Relaxed structures from a DFT study of a Si dangling bond (backed by two Si and one Ge, a model of the Pb1 centre) near the interface of SiO2 on Si0.75Ge0.25(001) strained to Si

They can include metastable forms and reference structures, such as a clean host or a free molecule. Learned potentials proposed many of the starting structures, and made any amorphous part.

A reaction's end (FGe20H6O69Si113, net moment 1 μB), relaxed in HSE06:
209
Lattice="10.8886 0 0 0 10.8886 0 0.5327 0.1803 30.2467" pbc="T T T"
O 2.826 8.195 0.174
O 8.328 2.716 0.273
Si 4.413 4.128 0.64
Si 1.669 7.1 0.609
Si 3.945 9.318 0.643
Si 1.288 1.277 0.716
Si 7.253 1.569 0.772
Si 7.467 7.383 0.782
Si 9.157 9.112 0.759
Si 9.445 3.782 0.854
Si 2.827 5.423 1.859
Si 2.825 0.033 1.978
Si 8.326 5.527 1.985
Si 0.104 8.202 1.974
Si 5.59 8.206 1.954
Si 5.683 2.772 2.055
Si 8.296 10.854 2.102
Si 0.056 2.607 2.182
Si 4.214 1.406 3.324
Si 1.511 4.072 3.319
Si 4.212 6.782 3.268
Si 7.001 4.151 3.402
Si 9.706 6.81 3.382
Si 1.475 9.55 3.351
Si 6.859 9.555 3.412
Si 9.618 1.282 3.523
Si 2.881 2.763 4.71
Ge 5.537 5.449 4.747
Si 2.877 8.175 4.658
Si 8.303 8.191 4.71
Si 8.315 2.76 4.779
Ge 0.147 5.411 4.759
Ge 0.127 10.821 4.842
Ge 5.51 10.915 4.787
Ge 1.525 1.397 6.148
Ge 1.54 6.835 6.13
Ge 6.949 6.844 6.144
Si 4.158 9.504 6.14
Ge 6.933 1.414 6.174
Si 4.192 4.08 6.157
Si 9.665 4.062 6.178
Si 9.611 9.479 6.191
Si 5.55 2.761 7.546
Si 2.872 5.447 7.538
Si 8.307 5.433 7.518
Si 5.545 8.198 7.523
Si 11.005 8.155 7.527
Si 2.849 10.875 7.53
Si 8.294 10.888 7.541
Si 11.017 2.727 7.551
Si 4.189 1.384 8.867
Si 9.638 1.373 8.907
Si 1.515 4.069 8.885
Si 6.95 4.087 8.893
Si 4.205 6.834 8.901
Si 9.651 6.797 8.876
Si 1.479 9.515 8.879
Si 6.917 9.538 8.888
Si 8.294 8.169 10.212
Si 2.883 2.742 10.26
Si 8.301 2.749 10.28
Ge 5.571 5.442 10.282
Ge 11.003 5.404 10.259
Si 2.849 8.201 10.264
Ge 5.53 10.914 10.266
Ge 10.993 10.861 10.284
Si 9.593 9.478 11.639
Ge 1.532 1.372 11.665
Ge 6.901 1.421 11.699
Si 4.215 4.07 11.685
Si 9.649 4.069 11.692
Ge 1.513 6.789 11.662
Ge 6.973 6.838 11.686
Si 4.161 9.568 11.669
Si 11.035 2.724 13.026
Si 10.928 8.097 12.988
Si 5.549 8.24 12.985
Si 8.235 10.832 12.99
Si 5.538 2.788 13.145
Si 2.908 5.433 13.063
Si 8.326 5.434 13.083
Si 2.853 10.901 13.117
Si 9.622 1.308 14.255
Si 1.411 9.422 14.287
Si 1.541 4.052 14.393
Si 4.262 6.891 14.362
Si 6.873 9.533 14.412
Si 4.185 1.418 14.529
Si 6.964 4.148 14.491
Si 9.63 6.805 14.482
Si 10.897 10.737 15.566
Si 8.362 2.67 15.69
Si 2.797 8.164 15.684
Ge 11.072 5.413 15.797
Ge 5.762 5.754 15.84
Si 8.252 8.221 15.788
Si 3.03 2.97 15.902
Ge 5.57 10.92 15.886
O 1.128 0.779 16.321
Si 10.136 3.558 16.93
Si 7.287 1.173 17.13
Si 4.186 4.603 17.056
Si 1.799 6.578 17.097
Si 3.95 9.615 17.08
Si 9.4 9.763 17.063
Si 0.866 1.941 17.411
O 2.358 2.578 17.402
Ge 6.929 7.193 17.493
O 3.001 5.599 17.618
O 8.362 10.92 17.613
H 3.028 10.537 17.793
O 4.967 3.95 18.32
O 6.788 2.032 18.419
O 1.082 7.225 18.402
O 9.998 8.993 18.378
F 9.832 3.885 18.478
Si 5.328 8.576 18.603
O 0.34 1.245 18.767
Si 6.282 3.419 19.082
O 7.467 4.521 19.105
Si 10.622 7.703 19.142
O 9.563 6.474 19.176
Si 8 6.038 19.372
O 5.919 9.87 19.441
O 4.75 7.551 19.753
Si 10.923 1.271 20.351
O 5.826 3.121 20.585
O 11.051 8.179 20.624
O 9.334 1.203 20.712
O 0.667 2.627 20.915
Si 5.636 10.427 20.939
O 4.642 0.804 21.004
O 7.754 6.315 20.966
O 0.701 10.809 20.963
O 3.252 2.987 21.229
Si 4.569 7.69 21.362
Si 4.705 2.357 21.451
O 7.04 10.91 21.543
O 1.597 4.985 21.65
Si 10.933 9.468 21.59
O 3.05 7.281 21.722
Si 8.593 0.271 21.823
Si 1.785 3.366 21.8
O 4.934 9.219 21.767
O 9.352 9.733 21.836
O 5.539 6.707 22.186
Si 7.024 6.123 22.403
Si 2.337 6.098 22.558
O 6.962 4.57 22.869
O 5.204 2.538 22.98
O 0.775 9.182 22.991
O 8.728 0.963 23.267
O 1.551 2.83 23.301
H 9.884 4.299 23.296
O 3.478 5.279 23.358
O 7.724 6.966 23.596
O 1.346 6.726 23.659
Si 6.19 3.507 23.823
H 1.984 3.256 24.045
Si 0.664 8.094 24.172
O 10.024 7.771 24.492
Si 8.088 1.22 24.718
O 7.2 2.568 24.659
O 5.321 4.347 24.899
Si 3.918 5.13 24.892
Si 8.589 7.238 24.935
O 7.187 10.821 25.156
O 2.732 4.233 25.549
O 1.365 8.662 25.492
O 4.063 6.579 25.572
O 9.32 1.466 25.733
O 8.736 5.846 25.762
O 7.952 8.388 25.891
O 5.439 8.842 25.964
H 2.834 10.627 26.102
Si 6.881 9.575 26.154
O 0.758 2.703 26.399
Si 4.542 7.675 26.661
Si 2.142 9.46 26.659
Si 10.15 2.251 26.865
Si 2.03 3.586 26.851
O 9.357 3.628 27.213
Si 8.973 5.208 27.229
O 3.239 8.413 27.276
O 3.122 2.648 27.575
O 5.302 4.169 27.665
O 6.917 10.206 27.653
O 1.619 4.793 27.83
O 5.394 6.85 27.777
O 1.083 9.969 27.774
O 10.183 6.04 27.943
O 5.362 1.466 27.998
O 10.335 1.193 28.085
O 7.604 5.386 28.061
Si 4.568 2.846 28.26
Si 6.025 5.466 28.339
Si 6.154 0.251 28.732
Si 0.579 5.543 28.803
Si 11.018 10.784 28.793
O 9.924 9.764 29.428
O 1.388 6.738 29.528
H 7.721 7.325 29.596
O 5.115 10.21 29.558
O 7.223 0.952 29.711
O 4.407 3.155 29.842
O 10.913 4.478 29.872
O 5.774 5.381 29.944
H 2.379 2.409 30.002
O 0.963 0.374 30.085
